Relaxed surfaces of VTa2O6 (P42/mnm)

Miller indices refer to the conventional cell with roughly a = 4.8 Å, c = 9.2 Å. A slab's termination, or an adsorbate's site, needn't be the most stable one. Unless it was free, the lattice is the bulk crystal's, which may come from another functional.

A (110) slab with H added as an adsorbate (1 H, 72 O, 24 Ta and 12 V atoms, net moment 1 μB), relaxed in r2SCAN+rVV10 with the first 66 atoms held:
109
Lattice="9.0881 0 0 0 13.461 0 0 0 24.3778" pbc="T T F"
O 4.544 3.364 6.271
O 4.544 10.095 6.271
O 1.485 3.364 6.352
O 7.603 3.364 6.352
O 1.485 10.094 6.352
O 7.603 10.094 6.352
O 2.924 1.315 7.349
O 6.164 1.315 7.349
O 2.924 8.046 7.349
O 6.164 8.046 7.349
O 0 1.235 7.438
Ta 3 3.362 7.425
Ta 6.088 3.362 7.425
O 2.924 5.409 7.355
O 6.164 5.409 7.355
O 0 5.493 7.439
O 0 7.965 7.438
Ta 3 10.092 7.425
Ta 6.088 10.092 7.425
O 2.924 12.14 7.355
O 6.164 12.14 7.355
O 0 12.223 7.439
V 0 3.362 7.488
V 4.544 6.727 7.491
V 0 10.093 7.488
V 4.544 13.457 7.491
Ta 1.556 6.728 7.767
Ta 7.532 6.728 7.767
Ta 1.556 13.459 7.767
Ta 7.532 13.459 7.767
O 4.544 3.36 8.824
O 4.544 10.091 8.824
O 1.581 3.361 8.926
O 7.507 3.361 8.926
O 1.581 10.092 8.926
O 7.507 10.092 8.926
O 4.544 0.002 9.418
O 4.544 6.733 9.418
O 1.565 0.001 9.583
O 7.524 0.001 9.583
O 1.565 6.731 9.583
O 7.524 6.731 9.583
V 0 0 10.938
Ta 3.242 0 10.939
Ta 5.846 0 10.939
O 2.951 1.968 10.945
O 6.137 1.968 10.945
O 0 2.094 10.939
Ta 1.556 3.365 10.938
V 4.544 3.365 10.939
Ta 7.532 3.365 10.938
O 0 4.637 10.939
O 2.951 4.763 10.932
O 6.137 4.763 10.932
V 0 6.73 10.938
Ta 3.242 6.731 10.939
Ta 5.846 6.731 10.939
O 2.951 8.698 10.945
O 6.137 8.698 10.945
O 0 8.824 10.939
Ta 1.556 10.096 10.938
V 4.544 10.095 10.939
Ta 7.532 10.096 10.938
O 0 11.367 10.939
O 2.951 11.493 10.932
O 6.137 11.493 10.932
O 1.564 6.729 12.293
O 7.525 6.728 12.294
O 1.562 13.455 12.297
O 7.523 13.458 12.292
O 4.545 6.735 12.463
O 4.545 13.444 12.463
O 7.449 10.105 12.947
O 1.579 3.373 12.951
O 7.502 3.372 12.952
O 1.636 10.104 12.958
O 4.59 10.116 13.039
O 4.543 3.373 13.054
Ta 1.544 0.01 14.114
Ta 7.529 0.011 14.108
Ta 1.546 6.727 14.11
Ta 7.534 6.737 14.11
V 9.06 10.093 14.305
O 9.078 1.253 14.438
V 9.084 3.372 14.39
O 9.081 5.492 14.445
V 4.538 6.746 14.393
O 9.084 7.965 14.443
Ta 5.977 10.099 14.352
V 4.539 13.452 14.395
O 2.923 1.323 14.518
O 6.154 1.321 14.528
Ta 2.998 3.371 14.452
Ta 6.084 3.375 14.454
O 2.926 5.417 14.524
O 6.158 5.425 14.533
O 2.904 8.051 14.541
O 6.179 8.083 14.508
O 6.187 12.126 14.549
O 9.075 12.242 14.472
Ta 2.868 10.102 14.552
O 2.902 12.155 14.551
O 1.484 3.37 15.527
O 7.598 3.37 15.529
O 4.54 3.37 15.609
O 4.513 10.103 15.598
O 1.476 10.11 15.686
O 7.532 10.061 15.706
H 7.676 10.599 16.486

A (110) slab with H added as an adsorbate (1 H, 72 O, 24 Ta and 12 V atoms, net moment 0.3 μB), relaxed in r2SCAN+rVV10 with the first 66 atoms held:
109
Lattice="9.0881 0 0 0 13.461 0 0 0 24.3778" pbc="T T F"
O 4.544 3.364 6.271
O 4.544 10.095 6.271
O 1.485 3.364 6.352
O 7.603 3.364 6.352
O 1.485 10.094 6.352
O 7.603 10.094 6.352
O 2.924 1.315 7.349
O 6.164 1.315 7.349
O 2.924 8.046 7.349
O 6.164 8.046 7.349
O 0 1.235 7.438
Ta 3 3.362 7.425
Ta 6.088 3.362 7.425
O 2.924 5.409 7.355
O 6.164 5.409 7.355
O 0 5.493 7.439
O 0 7.965 7.438
Ta 3 10.092 7.425
Ta 6.088 10.092 7.425
O 2.924 12.14 7.355
O 6.164 12.14 7.355
O 0 12.223 7.439
V 0 3.362 7.488
V 4.544 6.727 7.491
V 0 10.093 7.488
V 4.544 13.457 7.491
Ta 1.556 6.728 7.767
Ta 7.532 6.728 7.767
Ta 1.556 13.459 7.767
Ta 7.532 13.459 7.767
O 4.544 3.36 8.824
O 4.544 10.091 8.824
O 1.581 3.361 8.926
O 7.507 3.361 8.926
O 1.581 10.092 8.926
O 7.507 10.092 8.926
O 4.544 0.002 9.418
O 4.544 6.733 9.418
O 1.565 0.001 9.583
O 7.524 0.001 9.583
O 1.565 6.731 9.583
O 7.524 6.731 9.583
V 0 0 10.938
Ta 3.242 0 10.939
Ta 5.846 0 10.939
O 2.951 1.968 10.945
O 6.137 1.968 10.945
O 0 2.094 10.939
Ta 1.556 3.365 10.938
V 4.544 3.365 10.939
Ta 7.532 3.365 10.938
O 0 4.637 10.939
O 2.951 4.763 10.932
O 6.137 4.763 10.932
V 0 6.73 10.938
Ta 3.242 6.731 10.939
Ta 5.846 6.731 10.939
O 2.951 8.698 10.945
O 6.137 8.698 10.945
O 0 8.824 10.939
Ta 1.556 10.096 10.938
V 4.544 10.095 10.939
Ta 7.532 10.096 10.938
O 0 11.367 10.939
O 2.951 11.493 10.932
O 6.137 11.493 10.932
O 7.522 0 12.237
O 1.566 6.729 12.284
O 7.524 6.727 12.287
O 1.502 13.457 12.252
O 4.554 13.457 12.45
O 4.546 6.722 12.458
O 1.588 3.403 12.924
O 7.521 3.384 12.929
O 1.586 10.063 12.924
O 7.518 10.081 12.928
O 4.569 3.392 13.015
O 4.569 10.075 13.015
Ta 1.562 6.736 14.106
Ta 7.536 6.728 14.11
Ta 7.614 13.457 14.063
Ta 1.637 0.01 14.243
O 9.067 1.273 14.292
O 9.065 12.189 14.285
V 4.589 0 14.36
O 3.007 1.355 14.398
Ta 6.11 3.332 14.441
V 0.02 3.362 14.364
Ta 3.023 3.379 14.427
O 0.013 5.497 14.437
V 4.563 6.73 14.384
O 0.013 7.969 14.432
V 0.016 10.102 14.362
Ta 3.02 10.094 14.427
Ta 6.108 10.125 14.441
O 3.001 12.115 14.397
O 6.18 1.313 14.493
O 2.937 5.425 14.516
O 6.182 5.41 14.516
O 2.939 8.043 14.511
O 6.181 8.052 14.512
O 6.182 12.149 14.493
O 1.508 3.349 15.49
O 7.626 3.363 15.502
O 1.505 10.116 15.489
O 7.624 10.099 15.503
O 4.561 3.374 15.579
O 4.559 10.091 15.579
H 1.356 13.446 16.031

A (110) slab (72 O, 24 Ta and 12 V atoms), relaxed in r2SCAN+rVV10 with the first 66 atoms held:
108
Lattice="9.0881 0 0 0 13.461 0 0 0 24.3778" pbc="T T F"
O 4.544 3.364 6.271
O 4.544 10.095 6.271
O 1.485 3.364 6.352
O 7.603 3.364 6.352
O 1.485 10.094 6.352
O 7.603 10.094 6.352
O 2.924 1.315 7.349
O 6.164 1.315 7.349
O 2.924 8.046 7.349
O 6.164 8.046 7.349
O 0 1.235 7.438
Ta 3 3.362 7.425
Ta 6.088 3.362 7.425
O 2.924 5.409 7.355
O 6.164 5.409 7.355
O 0 5.493 7.439
O 0 7.965 7.438
Ta 3 10.092 7.425
Ta 6.088 10.092 7.425
O 2.924 12.14 7.355
O 6.164 12.14 7.355
O 0 12.223 7.439
V 0 3.362 7.488
V 4.544 6.727 7.491
V 0 10.093 7.488
V 4.544 13.457 7.491
Ta 1.556 6.728 7.767
Ta 7.532 6.728 7.767
Ta 1.556 13.459 7.767
Ta 7.532 13.459 7.767
O 4.544 3.36 8.824
O 4.544 10.091 8.824
O 1.581 3.361 8.926
O 7.507 3.361 8.926
O 1.581 10.092 8.926
O 7.507 10.092 8.926
O 4.544 0.002 9.418
O 4.544 6.733 9.418
O 1.565 0.001 9.583
O 7.524 0.001 9.583
O 1.565 6.731 9.583
O 7.524 6.731 9.583
V 0 0 10.938
Ta 3.242 0 10.939
Ta 5.846 0 10.939
O 2.951 1.968 10.945
O 6.137 1.968 10.945
O 0 2.094 10.939
Ta 1.556 3.365 10.938
V 4.544 3.365 10.939
Ta 7.532 3.365 10.938
O 0 4.637 10.939
O 2.951 4.763 10.932
O 6.137 4.763 10.932
V 0 6.73 10.938
Ta 3.242 6.731 10.939
Ta 5.846 6.731 10.939
O 2.951 8.698 10.945
O 6.137 8.698 10.945
O 0 8.824 10.939
Ta 1.556 10.096 10.938
V 4.544 10.095 10.939
Ta 7.532 10.096 10.938
O 0 11.367 10.939
O 2.951 11.493 10.932
O 6.137 11.493 10.932
O 1.564 -0.001 12.295
O 1.564 6.729 12.295
O 7.524 6.729 12.295
O 7.524 13.459 12.295
O 4.544 6.725 12.461
O 4.544 13.455 12.461
O 1.581 3.37 12.951
O 7.507 3.37 12.951
O 1.582 10.101 12.951
O 7.508 10.101 12.951
O 4.544 3.37 13.053
O 4.544 10.101 13.054
Ta 1.556 0.004 14.111
Ta 7.532 0.004 14.111
Ta 1.556 6.734 14.111
Ta 7.532 6.734 14.111
V 4.544 0 14.389
O 0 1.241 14.437
V 0 3.369 14.388
O 0 5.499 14.442
V 4.544 6.731 14.389
O 0 7.972 14.437
V 9.087 10.1 14.388
O 0 12.23 14.441
O 2.925 1.322 14.523
O 6.163 1.322 14.523
Ta 3 3.369 14.452
Ta 6.088 3.368 14.452
O 2.922 5.415 14.527
O 6.166 5.415 14.527
O 2.925 8.053 14.523
O 6.163 8.052 14.523
Ta 2.999 10.099 14.452
Ta 6.087 10.099 14.453
O 2.923 12.146 14.527
O 6.166 12.146 14.528
O 1.485 3.366 15.526
O 7.603 3.367 15.526
O 1.485 10.099 15.526
O 7.603 10.098 15.526
O 4.544 3.368 15.606
O 4.544 10.099 15.607

A (110) slab (72 O, 24 Ta and 12 V atoms), relaxed in HSE06+D4 with the first 66 atoms held:
108
Lattice="9.0881 0 0 0 13.461 0 0 0 24.3778" pbc="T T F"
O 4.544 3.364 6.271
O 4.544 10.095 6.271
O 1.485 3.364 6.352
O 7.603 3.364 6.352
O 1.485 10.094 6.352
O 7.603 10.094 6.352
O 2.924 1.315 7.349
O 6.164 1.315 7.349
O 2.924 8.046 7.349
O 6.164 8.046 7.349
O 0 1.235 7.438
Ta 3 3.362 7.425
Ta 6.088 3.362 7.425
O 2.924 5.409 7.355
O 6.164 5.409 7.355
O 0 5.493 7.439
O 0 7.965 7.438
Ta 3 10.092 7.425
Ta 6.088 10.092 7.425
O 2.924 12.14 7.355
O 6.164 12.14 7.355
O 0 12.223 7.439
V 0 3.362 7.488
V 4.544 6.727 7.491
V 0 10.093 7.488
V 4.544 13.457 7.491
Ta 1.556 6.728 7.767
Ta 7.532 6.728 7.767
Ta 1.556 13.459 7.767
Ta 7.532 13.459 7.767
O 4.544 3.36 8.824
O 4.544 10.091 8.824
O 1.581 3.361 8.926
O 7.507 3.361 8.926
O 1.581 10.092 8.926
O 7.507 10.092 8.926
O 4.544 0.002 9.418
O 4.544 6.733 9.418
O 1.565 0.001 9.583
O 7.524 0.001 9.583
O 1.565 6.731 9.583
O 7.524 6.731 9.583
V 0 0 10.938
Ta 3.242 0 10.939
Ta 5.846 0 10.939
O 2.951 1.968 10.945
O 6.137 1.968 10.945
O 0 2.094 10.939
Ta 1.556 3.365 10.938
V 4.544 3.365 10.939
Ta 7.532 3.365 10.938
O 0 4.637 10.939
O 2.951 4.763 10.932
O 6.137 4.763 10.932
V 0 6.73 10.938
Ta 3.242 6.731 10.939
Ta 5.846 6.731 10.939
O 2.951 8.698 10.945
O 6.137 8.698 10.945
O 0 8.824 10.939
Ta 1.556 10.096 10.938
V 4.544 10.095 10.939
Ta 7.532 10.096 10.938
O 0 11.367 10.939
O 2.951 11.493 10.932
O 6.137 11.493 10.932
O 1.579 6.728 12.3
O 7.51 6.728 12.3
O 1.579 13.458 12.3
O 7.51 13.458 12.3
O 4.544 6.724 12.446
O 4.544 13.455 12.446
O 1.588 3.369 12.943
O 7.5 3.369 12.943
O 1.588 10.099 12.943
O 7.5 10.099 12.943
O 4.544 3.368 13.08
O 4.544 10.098 13.08
Ta 1.556 0 14.104
Ta 7.532 0 14.104
Ta 1.556 6.731 14.104
Ta 7.532 6.731 14.104
V 4.544 0 14.404
O 0 1.229 14.424
V 0 3.366 14.373
O 0 5.504 14.428
V 4.544 6.73 14.404
O 0 7.959 14.424
V 0 10.097 14.373
O 0 12.235 14.428
O 2.902 1.322 14.517
O 6.186 1.322 14.517
Ta 3.001 3.367 14.454
Ta 6.087 3.367 14.454
O 2.901 5.411 14.521
O 6.187 5.411 14.521
O 2.902 8.053 14.517
O 6.186 8.053 14.517
Ta 3.001 10.097 14.454
Ta 6.087 10.097 14.454
O 2.901 12.141 14.521
O 6.187 12.141 14.521
O 1.487 3.365 15.511
O 7.601 3.365 15.511
O 1.487 10.096 15.511
O 7.601 10.096 15.511
O 4.544 3.366 15.606
O 4.544 10.096 15.606

A (110) slab with H added as an adsorbate (1 H, 72 O, 24 Ta and 12 V atoms, net moment 1 μB), relaxed in HSE06+D4 with the first 66 atoms held:
109
Lattice="9.0881 0 0 0 13.461 0 0 0 24.3778" pbc="T T F"
O 4.544 3.364 6.271
O 4.544 10.095 6.271
O 1.485 3.364 6.352
O 7.603 3.364 6.352
O 1.485 10.094 6.352
O 7.603 10.094 6.352
O 2.924 1.315 7.349
O 6.164 1.315 7.349
O 2.924 8.046 7.349
O 6.164 8.046 7.349
O 0 1.235 7.438
Ta 3 3.362 7.425
Ta 6.088 3.362 7.425
O 2.924 5.409 7.355
O 6.164 5.409 7.355
O 0 5.493 7.439
O 0 7.965 7.438
Ta 3 10.092 7.425
Ta 6.088 10.092 7.425
O 2.924 12.14 7.355
O 6.164 12.14 7.355
O 0 12.223 7.439
V 0 3.362 7.488
V 4.544 6.727 7.491
V 0 10.093 7.488
V 4.544 13.457 7.491
Ta 1.556 6.728 7.767
Ta 7.532 6.728 7.767
Ta 1.556 13.459 7.767
Ta 7.532 13.459 7.767
O 4.544 3.36 8.824
O 4.544 10.091 8.824
O 1.581 3.361 8.926
O 7.507 3.361 8.926
O 1.581 10.092 8.926
O 7.507 10.092 8.926
O 4.544 0.002 9.418
O 4.544 6.733 9.418
O 1.565 0.001 9.583
O 7.524 0.001 9.583
O 1.565 6.731 9.583
O 7.524 6.731 9.583
V 0 0 10.938
Ta 3.242 0 10.939
Ta 5.846 0 10.939
O 2.951 1.968 10.945
O 6.137 1.968 10.945
O 0 2.094 10.939
Ta 1.556 3.365 10.938
V 4.544 3.365 10.939
Ta 7.532 3.365 10.938
O 0 4.637 10.939
O 2.951 4.763 10.932
O 6.137 4.763 10.932
V 0 6.73 10.938
Ta 3.242 6.731 10.939
Ta 5.846 6.731 10.939
O 2.951 8.698 10.945
O 6.137 8.698 10.945
O 0 8.824 10.939
Ta 1.556 10.096 10.938
V 4.544 10.095 10.939
Ta 7.532 10.096 10.938
O 0 11.367 10.939
O 2.951 11.493 10.932
O 6.137 11.493 10.932
O 1.579 6.728 12.298
O 7.51 6.725 12.299
O 1.577 13.455 12.301
O 7.508 13.455 12.298
O 4.544 6.733 12.448
O 4.545 13.447 12.449
O 1.587 3.37 12.943
O 7.493 3.37 12.944
O 1.653 10.102 12.948
O 7.429 10.102 12.935
O 4.543 3.37 13.08
O 4.59 10.114 13.06
Ta 1.544 0.012 14.107
Ta 7.53 0.011 14.103
Ta 1.546 6.722 14.104
Ta 7.534 6.731 14.104
Ta 5.98 10.095 14.348
V 9.06 10.094 14.313
O 9.076 1.251 14.412
V 9.082 3.369 14.368
O 9.079 5.488 14.419
V 4.538 6.745 14.409
O 9.083 7.933 14.439
V 4.538 13.451 14.41
O 2.902 1.324 14.519
O 6.176 1.32 14.528
Ta 2.997 3.369 14.455
Ta 6.082 3.373 14.457
O 2.904 5.411 14.525
O 6.179 5.42 14.534
O 2.879 8.046 14.537
O 6.202 8.082 14.506
Ta 2.872 10.099 14.545
O 6.21 12.121 14.547
O 2.877 12.155 14.546
O 9.076 12.267 14.47
O 1.483 3.366 15.512
O 7.596 3.366 15.514
O 4.54 3.366 15.608
O 4.518 10.1 15.588
O 1.508 10.105 15.69
O 7.514 10.055 15.709
H 7.646 10.586 16.493
